Relaxed structures from a DFT study of these cases:
- a bilayer of α-In2Se3-type In2S3 (fourfold side up) on α-In2Se3-type In2S3 (fourfold side down) in AbBcA BaCcB stacking; sites lettered from the bottom, anions in capitals
- a bilayer of α-In2Se3-type In2S3 (fourfold side up) on α-In2Se3-type In2S3 (fourfold side down) midway between AbBcA BaCcB and AbBcA CbAaC stacking; sites lettered from the bottom, anions in capitals

They can include metastable forms, forms that only their symmetry keeps from distorting, and reference structures, such as a clean host or a free molecule. Many lattices were held, and may come from another functional.

A free-standing sheet (4 In and 6 S atoms), relaxed in r2SCAN+rVV10:
10
Lattice="3.3495 -1.9338 0 3.3495 1.9338 0 0 0 30" pbc="T T F"
S 0 0 7.147
In 2.233 0 8.294
S 2.233 0 10.678
In 4.466 0 12.307
S 0 0 13.507
S 2.233 0 16.493
In 0 0 17.693
S 4.466 0 19.322
In 4.466 0 21.706
S 2.233 0 22.853

A free-standing sheet (4 In and 6 S atoms), relaxed in r2SCAN+rVV10 with the layers' lateral shift held:
10
Lattice="3.3495 -1.9338 0 3.3495 1.9338 0 0 0 30" pbc="T T F"
S 6.692 0 7.074
In 2.226 0 8.221
S 2.234 0 10.604
In 4.471 0 12.233
S 0.008 0 13.434
S 3.358 0 16.566
In 1.121 0 17.767
S 5.584 0 19.396
In 5.575 0 21.779
S 3.343 0 22.926

A free-standing sheet (4 In and 6 S atoms), relaxed in rev-vdW-DF2:
10
Lattice="3.3693 -1.9453 0 3.3693 1.9453 0 0 0 31" pbc="T T F"
S 0 0 7.636
In 2.246 0 8.801
S 2.246 0 11.208
In 4.492 0 12.832
S 0 0 14.053
S 2.246 0 16.946
In 0 0 18.168
S 4.492 0 19.792
In 4.492 0 22.199
S 2.246 0 23.364

A free-standing sheet (4 In and 6 S atoms), relaxed in rev-vdW-DF2 with the layers' lateral shift held:
10
Lattice="3.3693 -1.9453 0 3.3693 1.9453 0 0 0 31" pbc="T T F"
S 6.731 0 7.56
In 2.239 0 8.725
S 2.248 0 11.132
In 4.497 0 12.757
S 0.009 0 13.979
S 3.378 0 17.021
In 1.127 0 18.243
S 5.617 0 19.868
In 5.608 0 22.275
S 3.362 0 23.44

A free-standing sheet (2 In and 3 S atoms), relaxed in LDA with the lattice free:
5
Lattice="3.3121 -1.9122 0 3.3121 1.9122 0 0 0 21" pbc="T T F"
S 0 0 7.338
In 2.208 0 8.488
S 2.208 0 10.86
In 4.416 0 12.45
S 0 0 13.656

A free-standing sheet (4 In and 6 S atoms), relaxed in LDA:
10
Lattice="3.3121 -1.9122 0 3.3121 1.9122 0 0 0 30" pbc="T T F"
S 0 0 7.296
In 2.208 0 8.446
S 2.208 0 10.819
In 4.416 0 12.408
S 0 0 13.617
S 2.208 0 16.382
In 0 0 17.592
S 4.416 0 19.181
In 4.416 0 21.554
S 2.208 0 22.704

A free-standing sheet (4 In and 6 S atoms), relaxed in LDA with the layers' lateral shift held:
10
Lattice="3.3121 -1.9122 0 3.3121 1.9122 0 0 0 30" pbc="T T F"
S 6.602 0 7.218
In 2.184 0 8.368
S 2.216 0 10.74
In 4.433 0 12.33
S 0.021 0 13.539
S 3.333 0 16.461
In 1.121 0 17.67
S 5.528 0 19.26
In 5.496 0 21.632
S 3.29 0 22.782
